Relaxed structures from a DFT study of these cases:
- (1-ethyl-1,4-cyclohexadiene)(ethylbenzene)ruthenium adsorbed on a full inhibitor layer of trimethoxy(propyl)silane (bound by Si(nPr)(OMe)3 → SiC6H15O3* + ½ H2; 1.9 per nm²) on bare Ru(0001)
- the reaction [C6H15O3Si]* + Ru(PhEt)(Et-chd) → [C6H15O3Si]Ru(PhEt)* + Et-chd (Ru(PhEt)(Et-chd) = (1-ethyl-1,4-cyclohexadiene)(ethylbenzene)ruthenium) at a full inhibitor layer of trimethoxy(propyl)silane (bound by Si(nPr)(OMe)3 → SiC6H15O3* + ½ H2; 1.9 per nm²) on bare Ru(0001)
- the reaction Ru(PhEt)(Et-chd) → Ru(PhEt)* + Et-chd* (Ru(PhEt)(Et-chd) = (1-ethyl-1,4-cyclohexadiene)(ethylbenzene)ruthenium) at a full inhibitor layer of trimethoxy(propyl)silane (bound by Si(nPr)(OMe)3 → SiC6H15O3* + ½ H2; 1.9 per nm²) on bare Ru(0001)
- (1-ethyl-1,4-cyclohexadiene)(ethylbenzene)ruthenium adsorbed on a full inhibitor layer of trimethoxy(propyl)silane (bound by Si(nPr)(OMe)3 → SiC6H15O3* + ½ H2; 1.9 per nm²), less one molecule per cell, on bare Ru(0001)
- the reaction [C6H15O3Si]* + Ru(PhEt)(Et-chd) → [C6H15O3Si]Ru(PhEt)* + Et-chd (Ru(PhEt)(Et-chd) = (1-ethyl-1,4-cyclohexadiene)(ethylbenzene)ruthenium) at a full inhibitor layer of trimethoxy(propyl)silane (bound by Si(nPr)(OMe)3 → SiC6H15O3* + ½ H2; 1.9 per nm²), less one molecule per cell, on bare Ru(0001)
- the reaction Ru(PhEt)(Et-chd) → Ru(PhEt)* + Et-chd* (Ru(PhEt)(Et-chd) = (1-ethyl-1,4-cyclohexadiene)(ethylbenzene)ruthenium) at a full inhibitor layer of trimethoxy(propyl)silane (bound by Si(nPr)(OMe)3 → SiC6H15O3* + ½ H2; 1.9 per nm²), less one molecule per cell, on bare Ru(0001)

They can include metastable forms and reference structures, such as a clean host or a free molecule. Learned potentials proposed many of the starting structures, and made any amorphous part.

A slab (C28H52O6Ru101Si2), relaxed in r2SCAN+rVV10 with the first 50 atoms held:
189
Lattice="13.485 0 0 -6.7425 11.6784 0 0 0 30" pbc="T T F"
Ru 0 1.557 6
Ru 2.697 1.557 6
Ru 5.394 1.557 6
Ru 8.091 1.557 6
Ru 10.788 1.557 6
Ru -1.349 3.893 6
Ru 1.348 3.893 6
Ru 4.045 3.893 6
Ru 6.742 3.893 6
Ru 9.439 3.893 6
Ru -2.697 6.229 6
Ru 0 6.229 6
Ru 2.697 6.229 6
Ru 5.394 6.229 6
Ru 8.091 6.229 6
Ru -4.046 8.564 6
Ru -1.349 8.564 6
Ru 1.348 8.564 6
Ru 4.045 8.564 6
Ru 6.742 8.564 6
Ru -5.394 10.9 6
Ru -2.697 10.9 6
Ru 0 10.9 6
Ru 2.697 10.9 6
Ru 5.394 10.9 6
Ru 1.348 0.779 8.126
Ru 4.045 0.779 8.126
Ru 6.742 0.779 8.126
Ru 9.439 0.779 8.126
Ru 12.136 0.779 8.126
Ru 0 3.114 8.126
Ru 2.697 3.114 8.126
Ru 5.394 3.114 8.126
Ru 8.091 3.114 8.126
Ru 10.788 3.114 8.126
Ru -1.349 5.45 8.126
Ru 1.348 5.45 8.126
Ru 4.045 5.45 8.126
Ru 6.742 5.45 8.126
Ru 9.439 5.45 8.126
Ru -2.697 7.786 8.126
Ru 0 7.786 8.126
Ru 2.697 7.786 8.126
Ru 5.394 7.786 8.126
Ru 8.091 7.786 8.126
Ru -4.046 10.121 8.126
Ru -1.349 10.121 8.126
Ru 1.348 10.121 8.126
Ru 4.045 10.121 8.126
Ru 6.742 10.121 8.126
Ru -0.004 1.553 10.243
Ru 2.694 1.558 10.246
Ru 5.401 1.552 10.245
Ru -2.693 6.225 10.239
Ru 2.696 6.232 10.249
Ru 5.398 6.222 10.236
Ru -1.352 8.566 10.248
Ru 4.031 8.567 10.236
Ru 6.752 8.568 10.243
Ru -2.696 10.897 10.248
Ru 8.089 1.553 10.261
Ru 10.787 1.559 10.255
Ru -1.347 3.896 10.252
Ru 1.347 3.897 10.259
Ru 4.043 3.893 10.256
Ru 6.745 3.893 10.257
Ru 9.443 3.897 10.252
Ru -0.002 6.22 10.263
Ru 8.095 6.236 10.256
Ru -4.063 8.556 10.275
Ru 1.344 8.561 10.265
Ru -5.403 10.893 10.254
Ru 0.004 10.906 10.251
Ru 2.686 10.904 10.28
Ru 5.391 10.905 10.258
Ru 1.362 0.783 12.278
Ru 4.014 0.786 12.281
Ru 9.467 0.797 12.348
Ru 12.131 0.801 12.274
Ru 0.002 3.084 12.325
Ru 2.726 3.094 12.276
Ru 5.368 3.132 12.306
Ru 10.765 3.129 12.279
Ru 8.112 3.152 12.293
Ru 4.056 5.435 12.283
Ru 6.757 5.405 12.29
Ru 9.44 5.431 12.294
Ru -2.698 7.807 12.29
Ru -0.003 7.793 12.285
Ru 2.685 7.772 12.276
Ru 5.382 7.766 12.276
Ru -4.002 10.142 12.287
Ru -1.376 10.11 12.278
Ru 1.341 10.093 12.343
Ru 4.035 10.125 12.298
Ru 6.711 0.808 12.361
Ru -1.371 5.465 12.372
Ru 1.4 5.456 12.353
Ru 8.113 7.784 12.434
Ru 6.729 10.169 12.384
C 5.501 9.277 14.235
C 5.644 7.825 14.425
H 4.505 9.701 14.442
C 6.457 0.858 14.535
H 5.435 2.797 14.485
C -1.404 5.63 14.549
C 7.008 7.306 14.534
H -0.407 7.561 14.541
O 9.409 0.724 14.612
O -0.04 3.056 14.585
H -2.156 7.65 14.618
O 1.239 10.143 14.62
H -4.193 11.144 14.599
H 5.643 0.131 14.686
H 0.728 1.17 14.665
O 1.405 5.354 14.7
H 7.136 6.246 14.742
H 4.802 7.199 14.696
C 8.164 8.192 14.692
C 6.624 10.135 14.672
H 7.931 3.268 14.798
H 1.844 8.206 14.82
H -2.365 5.202 14.866
H 3.364 4.756 14.983
C -1.292 7.083 15.014
C 7.909 9.58 15.045
H 6.387 11.143 14.986
Si 7.973 0.06 15.125
H 11.38 1.047 15.066
Si -0.019 4.633 15.144
H -4.407 7.742 15.06
C 0.808 2.099 15.236
C 6.074 2.196 15.178
H 1.856 2.418 15.215
H 10.339 2.477 15.181
C 10.397 1.403 15.389
C 1.852 9.122 15.419
H -2.677 9.445 15.411
C 2.611 5.385 15.472
H 2.973 6.415 15.499
C -4.52 10.554 15.483
C 7.233 3.072 15.628
H 2.881 9.382 15.68
H 5.406 2.018 16.034
H 6.878 4.046 15.976
C -3.29 9.973 16.145
H -5.008 11.274 16.149
H 0.477 1.943 16.266
H 1.277 8.972 16.335
H 10.237 1.202 16.449
H 7.8 2.606 16.441
Ru 6.486 8.621 16.354
H 2.415 5.036 16.487
C -1.192 7.324 16.522
H -2.677 10.775 16.562
H -1.169 8.392 16.746
O 8.212 -0.001 16.758
O 0.146 4.451 16.779
H -0.291 6.868 16.937
H -2.053 6.893 17.041
H -3.548 9.285 16.952
H 8.323 6.035 17.172
H -1.867 4.495 17.327
H -0.223 10.597 17.341
H -1.08 2.909 17.458
C -0.929 3.988 17.579
H 5.857 6.161 17.552
H 4.402 10.06 17.555
H 6.499 0.648 17.74
H -4.105 7.355 17.653
C 0.398 11.443 17.657
C 5.193 9.369 17.84
C 6.006 7.193 17.863
C 8.507 6.772 17.963
H 3.898 7.647 17.988
H 6.745 10.898 17.974
C 7.319 7.681 18.094
C 6.512 9.842 18.09
C 4.843 8.005 18.405
H -0.692 4.191 18.624
H 0.817 11.219 18.638
C 7.424 8.955 18.911
H -5.035 9.332 18.886
H 9.7 5.409 19.171
C 8.823 6.053 19.276
H 4.746 7.98 19.505
H 7.981 5.433 19.59
H 7.137 8.846 19.972
H 9.028 6.768 20.076

A slab (C28H52O6Ru101Si2), relaxed in r2SCAN+rVV10 with the first 50 atoms held:
189
Lattice="13.485 0 0 -6.7425 11.6784 0 0 0 30" pbc="T T F"
Ru 0 1.557 6
Ru 2.697 1.557 6
Ru 5.394 1.557 6
Ru 8.091 1.557 6
Ru 10.788 1.557 6
Ru -1.349 3.893 6
Ru 1.348 3.893 6
Ru 4.045 3.893 6
Ru 6.742 3.893 6
Ru 9.439 3.893 6
Ru -2.697 6.229 6
Ru 0 6.229 6
Ru 2.697 6.229 6
Ru 5.394 6.229 6
Ru 8.091 6.229 6
Ru -4.046 8.564 6
Ru -1.349 8.564 6
Ru 1.348 8.564 6
Ru 4.045 8.564 6
Ru 6.742 8.564 6
Ru -5.394 10.9 6
Ru -2.697 10.9 6
Ru 0 10.9 6
Ru 2.697 10.9 6
Ru 5.394 10.9 6
Ru 1.348 0.779 8.126
Ru 4.045 0.779 8.126
Ru 6.742 0.779 8.126
Ru 9.439 0.779 8.126
Ru 12.136 0.779 8.126
Ru 0 3.114 8.126
Ru 2.697 3.114 8.126
Ru 5.394 3.114 8.126
Ru 8.091 3.114 8.126
Ru 10.788 3.114 8.126
Ru -1.349 5.45 8.126
Ru 1.348 5.45 8.126
Ru 4.045 5.45 8.126
Ru 6.742 5.45 8.126
Ru 9.439 5.45 8.126
Ru -2.697 7.786 8.126
Ru 0 7.786 8.126
Ru 2.697 7.786 8.126
Ru 5.394 7.786 8.126
Ru 8.091 7.786 8.126
Ru -4.046 10.121 8.126
Ru -1.349 10.121 8.126
Ru 1.348 10.121 8.126
Ru 4.045 10.121 8.126
Ru 6.742 10.121 8.126
Ru -0.003 1.549 10.249
Ru 5.4 1.552 10.245
Ru -2.693 6.224 10.236
Ru 2.697 6.23 10.249
Ru 5.394 6.218 10.235
Ru -1.351 8.568 10.241
Ru 4.038 8.568 10.242
Ru 6.748 8.573 10.244
Ru -2.695 10.899 10.249
Ru 0.003 10.902 10.247
Ru 5.398 10.907 10.249
Ru 2.691 1.557 10.254
Ru 8.089 1.554 10.256
Ru 10.788 1.556 10.259
Ru -1.347 3.895 10.252
Ru 1.346 3.896 10.264
Ru 4.041 3.893 10.257
Ru 6.745 3.893 10.255
Ru 9.443 3.895 10.254
Ru -0.002 6.22 10.259
Ru 8.09 6.232 10.262
Ru -4.064 8.557 10.272
Ru 1.348 8.562 10.265
Ru -5.403 10.894 10.257
Ru 2.69 10.906 10.28
Ru 1.362 0.785 12.295
Ru 4.008 0.786 12.288
Ru 12.137 0.794 12.279
Ru -0.006 3.088 12.337
Ru 2.717 3.09 12.283
Ru 5.368 3.129 12.307
Ru 10.773 3.121 12.282
Ru 8.116 3.156 12.284
Ru 4.044 5.436 12.282
Ru 6.746 5.4 12.3
Ru 9.442 5.419 12.293
Ru 1.396 5.458 12.349
Ru -2.696 7.802 12.277
Ru -0.001 7.797 12.281
Ru 2.698 7.779 12.274
Ru 5.375 7.774 12.283
Ru -4.004 10.15 12.29
Ru -1.371 10.118 12.27
Ru 1.349 10.1 12.338
Ru 4.049 10.145 12.284
Ru 6.705 0.792 12.351
Ru 9.46 0.806 12.353
Ru -1.373 5.478 12.363
Ru 8.113 7.767 12.375
Ru 6.741 10.155 12.447
H 5.453 2.829 14.378
C 6.705 7.215 14.402
H -0.375 7.684 14.413
C 5.51 8.047 14.45
C 5.705 9.503 14.38
C 6.45 0.896 14.519
C -1.399 5.762 14.526
H -2.137 7.798 14.495
H -3.367 9.812 14.537
O -0.115 3.166 14.614
H 6.59 6.144 14.588
O 1.25 10.148 14.616
H 4.845 10.132 14.62
H 5.561 0.288 14.748
O 9.377 0.752 14.661
O 1.411 5.419 14.688
H 4.541 7.626 14.694
C 8.029 7.798 14.65
C 7.04 10.074 14.675
H 1.257 1.652 14.828
H 1.931 8.226 14.816
H 11.012 1.945 14.934
H 7.143 2.929 14.864
H -2.365 5.361 14.866
H 3.429 5.674 14.923
C -1.273 7.235 14.905
C 6.237 2.325 15.01
H 8.807 7.119 14.982
C 8.136 9.192 15.044
H -6.404 11.091 15.036
Si 7.938 0.06 15.133
Si -0.039 4.746 15.142
H 2.869 4.027 15.242
H -0.391 1.296 15.415
C 10.063 1.747 15.437
C 0.392 2.057 15.362
C 2.625 5.086 15.377
C 1.984 9.169 15.37
C -4.007 9.718 15.447
H 2.549 0.191 15.472
H 9.487 2.677 15.462
H 3.029 9.467 15.486
H -3.521 8.945 16.049
C -3.99 11.053 16.169
H 10.223 1.371 16.449
H 0.686 2.372 16.365
C 5.733 2.479 16.445
H 2.519 5.324 16.438
C -1.155 7.581 16.391
Ru 6.565 8.522 16.359
H 1.531 9.045 16.355
H -1.153 8.666 16.533
H 4.818 1.899 16.596
H -2.998 11.235 16.589
H 5.509 3.527 16.665
O 8.147 0 16.771
O 0.118 4.628 16.783
H -0.235 7.175 16.819
H -1.993 7.164 16.955
H -4.716 11.082 16.983
H 6.48 2.135 17.164
H -1.917 4.683 17.247
H 8.434 5.925 17.179
H -0.59 11.247 17.223
H 5.978 6.055 17.546
C -0.974 4.258 17.608
H -4.002 7.281 17.579
H 4.484 9.936 17.597
H -1.08 3.168 17.654
C 0.41 11.225 17.671
C 8.631 6.693 17.937
C 6.119 7.089 17.855
C 5.285 9.252 17.867
H 4.01 7.516 18.018
H 0.626 10.202 17.993
H 6.812 10.799 17.997
C 7.433 7.587 18.074
C 6.603 9.738 18.1
C 4.957 7.88 18.426
H 7.148 0.192 18.551
H -0.788 4.632 18.616
H -4.922 9.246 18.845
C 7.541 8.859 18.897
H 9.883 5.395 19.161
C 8.999 6.029 19.266
H 4.879 7.843 19.527
H 8.177 5.409 19.629
H 9.216 6.778 20.031
H 7.283 8.745 19.964

A slab (C12H30O6Ru100Si2), relaxed in r2SCAN+rVV10 with the first 50 atoms held:
150
Lattice="13.485 0 0 -6.7425 11.6784 0 0 0 27.5" pbc="T T F"
Ru 0 1.557 6
Ru 2.697 1.557 6
Ru 5.394 1.557 6
Ru 8.091 1.557 6
Ru 10.788 1.557 6
Ru -1.349 3.893 6
Ru 1.348 3.893 6
Ru 4.045 3.893 6
Ru 6.742 3.893 6
Ru 9.439 3.893 6
Ru -2.697 6.229 6
Ru 0 6.229 6
Ru 2.697 6.229 6
Ru 5.394 6.229 6
Ru 8.091 6.229 6
Ru -4.046 8.564 6
Ru -1.349 8.564 6
Ru 1.348 8.564 6
Ru 4.045 8.564 6
Ru 6.742 8.564 6
Ru -5.394 10.9 6
Ru -2.697 10.9 6
Ru 0 10.9 6
Ru 2.697 10.9 6
Ru 5.394 10.9 6
Ru 1.348 0.779 8.126
Ru 4.045 0.779 8.126
Ru 6.742 0.779 8.126
Ru 9.439 0.779 8.126
Ru 12.136 0.779 8.126
Ru 0 3.114 8.126
Ru 2.697 3.114 8.126
Ru 5.394 3.114 8.126
Ru 8.091 3.114 8.126
Ru 10.788 3.114 8.126
Ru -1.349 5.45 8.126
Ru 1.348 5.45 8.126
Ru 4.045 5.45 8.126
Ru 6.742 5.45 8.126
Ru 9.439 5.45 8.126
Ru -2.697 7.786 8.126
Ru 0 7.786 8.126
Ru 2.697 7.786 8.126
Ru 5.394 7.786 8.126
Ru 8.091 7.786 8.126
Ru -4.046 10.121 8.126
Ru -1.349 10.121 8.126
Ru 1.348 10.121 8.126
Ru 4.045 10.121 8.126
Ru 6.742 10.121 8.126
Ru 5.398 1.554 10.245
Ru 6.743 3.896 10.245
Ru -2.694 6.225 10.244
Ru 5.393 6.227 10.248
Ru -1.35 8.569 10.246
Ru 4.044 8.566 10.249
Ru 6.746 8.563 10.247
Ru -2.698 10.899 10.243
Ru 0.002 10.903 10.249
Ru -0.003 1.554 10.257
Ru 2.693 1.56 10.251
Ru 8.087 1.554 10.251
Ru 10.788 1.557 10.257
Ru -1.346 3.893 10.251
Ru 1.347 3.894 10.267
Ru 4.042 3.896 10.26
Ru 9.44 3.895 10.25
Ru -0.002 6.227 10.255
Ru 2.699 6.231 10.264
Ru 8.087 6.232 10.257
Ru -4.051 8.565 10.264
Ru 1.349 8.563 10.26
Ru -5.393 10.898 10.254
Ru 2.694 10.902 10.269
Ru 5.391 10.902 10.251
Ru 1.356 0.748 12.299
Ru 12.145 0.749 12.287
Ru 4.007 0.78 12.291
Ru 6.704 0.797 12.339
Ru 9.461 0.802 12.349
Ru -0.004 3.087 12.339
Ru 2.719 3.093 12.285
Ru 5.373 3.13 12.312
Ru 10.766 3.121 12.277
Ru 8.113 3.155 12.282
Ru 9.407 5.449 12.294
Ru -1.382 5.469 12.342
Ru 1.378 5.464 12.348
Ru 4.072 5.466 12.299
Ru 6.747 5.461 12.307
Ru -2.717 7.805 12.307
Ru 0 7.804 12.276
Ru 2.728 7.788 12.286
Ru 5.396 7.788 12.306
Ru 8.075 7.786 12.305
Ru -4.044 10.131 12.307
Ru -1.381 10.116 12.28
Ru 1.343 10.099 12.341
Ru 4.085 10.104 12.293
Ru 6.735 10.121 12.307
H 5.489 2.873 14.33
H -2.494 7.602 14.371
C 6.454 0.913 14.492
C -1.55 5.64 14.501
O 9.331 0.836 14.608
O -0.087 3.153 14.594
O 1.313 5.485 14.639
O 1.249 10.166 14.598
H 5.565 0.31 14.731
H -0.746 7.654 14.666
H -2.464 5.095 14.781
H 7.179 2.933 14.852
C -1.661 7.097 14.935
H 1.779 8.215 14.91
H 0.223 1.165 14.998
H 1.695 2.153 15.012
C 6.257 2.346 14.971
H 3.223 6.143 14.988
Si 7.942 0.083 15.111
H 10.774 2.212 15.09
Si -0.099 4.745 15.115
H 3.112 9.375 15.118
H 11.282 0.509 15.198
H 2.994 4.402 15.234
C 0.639 2.129 15.301
C 2.047 9.198 15.303
C 10.466 1.209 15.4
C 2.541 5.387 15.385
H 0.54 2.276 16.377
C 5.716 2.508 16.39
H 2.338 5.558 16.442
C -1.985 7.355 16.406
H 1.836 9.249 16.372
H 10.197 1.193 16.457
H 4.785 1.947 16.51
H 5.514 3.559 16.609
H -2.114 8.425 16.586
O 8.139 0.029 16.746
H -2.915 6.854 16.686
O 0.08 4.658 16.753
H 6.435 2.141 17.125
H -1.185 6.988 17.053
H -0.613 11.328 17.185
H -1.931 4.622 17.31
H -1.043 3.108 17.574
C -0.964 4.2 17.599
C 0.387 11.221 17.617
H 0.555 10.164 17.848
H 7.168 0.111 18.548
H -0.737 4.509 18.62

A slab (C28H52O6Ru101Si2), relaxed in r2SCAN+rVV10 with the first 50 atoms held:
189
Lattice="13.485 0 0 -6.7425 11.6784 0 0 0 30" pbc="T T F"
Ru 0 1.557 6
Ru 2.697 1.557 6
Ru 5.394 1.557 6
Ru 8.091 1.557 6
Ru 10.788 1.557 6
Ru -1.349 3.893 6
Ru 1.348 3.893 6
Ru 4.045 3.893 6
Ru 6.742 3.893 6
Ru 9.439 3.893 6
Ru -2.697 6.229 6
Ru 0 6.229 6
Ru 2.697 6.229 6
Ru 5.394 6.229 6
Ru 8.091 6.229 6
Ru -4.046 8.564 6
Ru -1.349 8.564 6
Ru 1.348 8.564 6
Ru 4.045 8.564 6
Ru 6.742 8.564 6
Ru -5.394 10.9 6
Ru -2.697 10.9 6
Ru 0 10.9 6
Ru 2.697 10.9 6
Ru 5.394 10.9 6
Ru 1.348 0.779 8.126
Ru 4.045 0.779 8.126
Ru 6.742 0.779 8.126
Ru 9.439 0.779 8.126
Ru 12.136 0.779 8.126
Ru 0 3.114 8.126
Ru 2.697 3.114 8.126
Ru 5.394 3.114 8.126
Ru 8.091 3.114 8.126
Ru 10.788 3.114 8.126
Ru -1.349 5.45 8.126
Ru 1.348 5.45 8.126
Ru 4.045 5.45 8.126
Ru 6.742 5.45 8.126
Ru 9.439 5.45 8.126
Ru -2.697 7.786 8.126
Ru 0 7.786 8.126
Ru 2.697 7.786 8.126
Ru 5.394 7.786 8.126
Ru 8.091 7.786 8.126
Ru -4.046 10.121 8.126
Ru -1.349 10.121 8.126
Ru 1.348 10.121 8.126
Ru 4.045 10.121 8.126
Ru 6.742 10.121 8.126
Ru -0.003 1.553 10.249
Ru 2.695 1.559 10.246
Ru 5.4 1.554 10.248
Ru 9.441 3.895 10.244
Ru -2.692 6.225 10.24
Ru 5.395 6.224 10.24
Ru -1.348 8.57 10.245
Ru 4.044 8.57 10.246
Ru 6.742 8.562 10.245
Ru -5.391 10.898 10.249
Ru -2.693 10.9 10.25
Ru 8.089 1.554 10.261
Ru 10.789 1.559 10.252
Ru -1.349 3.895 10.254
Ru 1.349 3.893 10.264
Ru 4.042 3.893 10.253
Ru 6.741 3.89 10.256
Ru -0.005 6.228 10.258
Ru 2.699 6.231 10.253
Ru 8.089 6.231 10.258
Ru -4.05 8.565 10.261
Ru 1.344 8.564 10.257
Ru 0.005 10.908 10.257
Ru 2.69 10.904 10.278
Ru 5.394 10.898 10.257
Ru 1.358 0.745 12.299
Ru 4.004 0.782 12.29
Ru 9.471 0.804 12.346
Ru 12.151 0.752 12.284
Ru -0.002 3.09 12.33
Ru 2.723 3.094 12.283
Ru 5.362 3.132 12.31
Ru 10.767 3.127 12.278
Ru 8.107 3.157 12.288
Ru 6.737 5.437 12.306
Ru 1.377 5.465 12.341
Ru 4.071 5.457 12.297
Ru 9.409 5.454 12.295
Ru 5.286 7.721 12.348
Ru 8.178 7.727 12.332
Ru -2.723 7.81 12.303
Ru -0.006 7.802 12.281
Ru 2.723 7.785 12.281
Ru -4.02 10.143 12.304
Ru -1.373 10.105 12.284
Ru 1.342 10.094 12.345
Ru 4.072 10.113 12.305
Ru 6.708 0.811 12.361
Ru -1.377 5.468 12.359
Ru 6.742 10.231 12.357
Ru 6.675 8.523 14.219
C 6.457 0.843 14.53
H 5.323 2.716 14.494
C -1.519 5.597 14.534
H -2.477 7.538 14.507
O 9.426 0.808 14.598
O -0.046 3.123 14.6
O 1.333 5.49 14.633
O 1.311 10.193 14.598
H 5.675 0.081 14.687
H -0.74 7.614 14.72
H 0.639 1.202 14.775
H 7.777 3.36 14.765
H -2.425 5.037 14.812
H 2.956 8.978 14.913
H 11.262 1.608 15.02
H 9.925 2.773 15.034
H 3.122 6.41 15.008
C -1.628 7.037 15.029
Si 8.007 0.104 15.111
H 1.859 2.443 15.122
Si -0.053 4.716 15.121
C 6.013 2.158 15.176
H 3.159 4.648 15.152
H 1.366 8.232 15.19
C 10.222 1.757 15.316
C 0.807 2.171 15.258
C 1.955 9.141 15.327
C 2.565 5.541 15.367
H -4.097 8.631 15.515
C 7.121 3.101 15.611
H 8.303 6.379 15.566
H 5.642 11.58 15.573
C 8.335 8.545 15.746
C 7.719 7.266 15.777
C 7.562 9.708 15.934
H -5.455 10.684 15.862
H 5.378 1.933 16.043
H 6.711 4.044 15.983
H 5.846 6.195 15.993
C 6.331 7.163 16.015
C 5.561 8.337 16.197
C 6.161 9.621 16.154
H 4.301 10.662 16.22
H 0.561 2.113 16.321
H 4.491 8.258 16.343
H 10.092 1.603 16.388
H 7.734 2.662 16.404
H 2.352 5.617 16.435
H 2.019 9.403 16.386
C 5.364 10.873 16.358
H 3.05 0.946 16.477
C -1.844 7.229 16.531
O 8.254 0.064 16.744
O 0.184 4.6 16.754
H -1.976 8.287 16.771
H -2.736 6.692 16.868
H 3.865 3.268 16.97
H -3.259 10.446 17.013
H -1.366 3.226 17.067
H -0.989 6.856 17.1
H 6.333 0.386 17.496
C 3.282 1.283 17.486
H 0.133 10.373 17.497
H 2.249 3.167 17.573
C -0.786 3.992 17.595
C 0.458 11.411 17.636
C 3.258 2.759 17.733
C 5.608 11.486 17.738
H 13.401 0.079 17.867
H 11.749 0.709 17.874
H -1.48 4.742 17.982
C -3.09 10.583 18.086
H -2.079 10.207 18.293
C 3.609 0.37 18.405
H -0.272 3.518 18.433
H 5.344 10.783 18.532
H -4.037 8.693 18.572
H -5.109 10.085 18.723
H 0.827 11.526 18.656
C -4.086 9.738 18.883
C 3.744 3.132 19.094
H 3.823 4.192 19.318
C 3.985 0.76 19.806
C 4.072 2.237 20.021
H -3.877 9.777 19.954
H 4.943 0.283 20.066
H 3.27 0.326 20.52
H 4.417 2.573 20.994

A slab (C20H40O6Ru101Si2), relaxed in r2SCAN+rVV10 with the first 50 atoms held:
169
Lattice="13.485 0 0 -6.7425 11.6784 0 0 0 30" pbc="T T F"
Ru 0 1.557 6
Ru 2.697 1.557 6
Ru 5.394 1.557 6
Ru 8.091 1.557 6
Ru 10.788 1.557 6
Ru -1.349 3.893 6
Ru 1.348 3.893 6
Ru 4.045 3.893 6
Ru 6.742 3.893 6
Ru 9.439 3.893 6
Ru -2.697 6.229 6
Ru 0 6.229 6
Ru 2.697 6.229 6
Ru 5.394 6.229 6
Ru 8.091 6.229 6
Ru -4.046 8.564 6
Ru -1.349 8.564 6
Ru 1.348 8.564 6
Ru 4.045 8.564 6
Ru 6.742 8.564 6
Ru -5.394 10.9 6
Ru -2.697 10.9 6
Ru 0 10.9 6
Ru 2.697 10.9 6
Ru 5.394 10.9 6
Ru 1.348 0.779 8.126
Ru 4.045 0.779 8.126
Ru 6.742 0.779 8.126
Ru 9.439 0.779 8.126
Ru 12.136 0.779 8.126
Ru 0 3.114 8.126
Ru 2.697 3.114 8.126
Ru 5.394 3.114 8.126
Ru 8.091 3.114 8.126
Ru 10.788 3.114 8.126
Ru -1.349 5.45 8.126
Ru 1.348 5.45 8.126
Ru 4.045 5.45 8.126
Ru 6.742 5.45 8.126
Ru 9.439 5.45 8.126
Ru -2.697 7.786 8.126
Ru 0 7.786 8.126
Ru 2.697 7.786 8.126
Ru 5.394 7.786 8.126
Ru 8.091 7.786 8.126
Ru -4.046 10.121 8.126
Ru -1.349 10.121 8.126
Ru 1.348 10.121 8.126
Ru 4.045 10.121 8.126
Ru 6.742 10.121 8.126
Ru 5.4 1.553 10.248
Ru 6.742 3.894 10.247
Ru 9.439 3.896 10.247
Ru -2.693 6.227 10.244
Ru -1.35 8.567 10.249
Ru 4.043 8.566 10.25
Ru 6.746 8.563 10.247
Ru -2.697 10.9 10.243
Ru -0.003 1.553 10.257
Ru 2.694 1.559 10.25
Ru 8.085 1.554 10.259
Ru 10.789 1.56 10.255
Ru -1.343 3.898 10.257
Ru 1.348 3.892 10.265
Ru 4.043 3.894 10.259
Ru -0.001 6.228 10.25
Ru 2.699 6.232 10.26
Ru 5.394 6.226 10.251
Ru 8.084 6.232 10.256
Ru -4.049 8.564 10.258
Ru 1.352 8.563 10.252
Ru -5.394 10.897 10.253
Ru 0.002 10.907 10.256
Ru 2.695 10.899 10.265
Ru 5.391 10.9 10.251
Ru 1.358 0.741 12.298
Ru 4.009 0.779 12.291
Ru 9.462 0.787 12.329
Ru 12.148 0.752 12.286
Ru 0.007 3.075 12.344
Ru 2.726 3.095 12.285
Ru 5.37 3.132 12.311
Ru 10.781 3.11 12.275
Ru 8.102 3.152 12.29
Ru -1.39 5.466 12.341
Ru 1.367 5.469 12.339
Ru 4.069 5.461 12.3
Ru 6.736 5.458 12.305
Ru 9.405 5.462 12.289
Ru -2.709 7.806 12.308
Ru -0.008 7.795 12.274
Ru 2.728 7.79 12.285
Ru 5.396 7.785 12.305
Ru 8.078 7.792 12.302
Ru -4.04 10.126 12.309
Ru -1.386 10.108 12.281
Ru 1.335 10.087 12.342
Ru 4.081 10.097 12.297
Ru 6.737 10.12 12.308
Ru 6.71 0.811 12.368
O 9.393 0.781 14.549
H 5.507 2.867 14.487
C -1.716 5.347 14.479
H -2.348 7.458 14.503
C 6.479 0.909 14.557
O 0.014 3.117 14.619
H 8.071 3.235 14.638
H -2.417 4.502 14.615
O 1.227 5.545 14.591
O 1.292 10.138 14.597
H 5.627 0.23 14.709
H 11.324 1.437 14.76
H 9.115 6.043 14.942
H 0.773 8.183 14.931
H 0.631 1.204 15.031
H 1.94 2.405 14.996
Si 7.99 0.06 15.055
Si -0.13 4.72 15.088
H 3.147 4.917 15.072
H 2.866 6.67 15.109
H -0.576 9.335 15.081
C 6.176 2.28 15.165
C -2.292 6.583 15.192
C 0.906 2.225 15.31
C 0.486 9.174 15.296
C 10.538 0.994 15.382
C 2.435 5.698 15.36
C 7.385 3.137 15.499
H 4.247 11.626 15.663
H 7.093 4.152 15.777
C 9.8 6.334 15.751
H -1.626 6.934 15.995
H 5.561 2.164 16.07
H 10.299 1.723 16.184
H -4.1 7.228 16.22
H 7.97 2.708 16.322
H 0.809 2.372 16.387
H 2.198 5.639 16.42
H 0.683 9.242 16.368
H 9.81 5.522 16.485
O 8.29 0.009 16.721
O 0.062 4.748 16.723
H 6.274 0.136 17.212
H -1.466 3.387 17.184
H 2.603 8.488 17.165
Ru 3.638 11.588 17.369
H 6.146 10.301 17.512
C -0.94 4.255 17.6
C 7.246 0.046 17.702
H -0.522 1.107 17.758
H -1.675 5.033 17.82
H 4.929 8.254 17.903
C 5.422 10.817 18.131
H 2.744 7.058 18.204
C 2.805 8.147 18.182
C 12.198 0.561 18.301
H 0.539 10.806 18.288
H 7.409 0.901 18.359
H -0.457 3.95 18.53
C 4.185 8.625 18.614
C 4.325 10.118 18.713
H 2.017 8.531 18.835
C 3.391 10.949 19.424
C 11.586 1.19 19.461
H 4.438 8.189 19.588
H 11.934 2.147 19.833
H 2.491 10.476 19.804
C 10.534 0.537 20.015
H 9.979 0.949 20.852
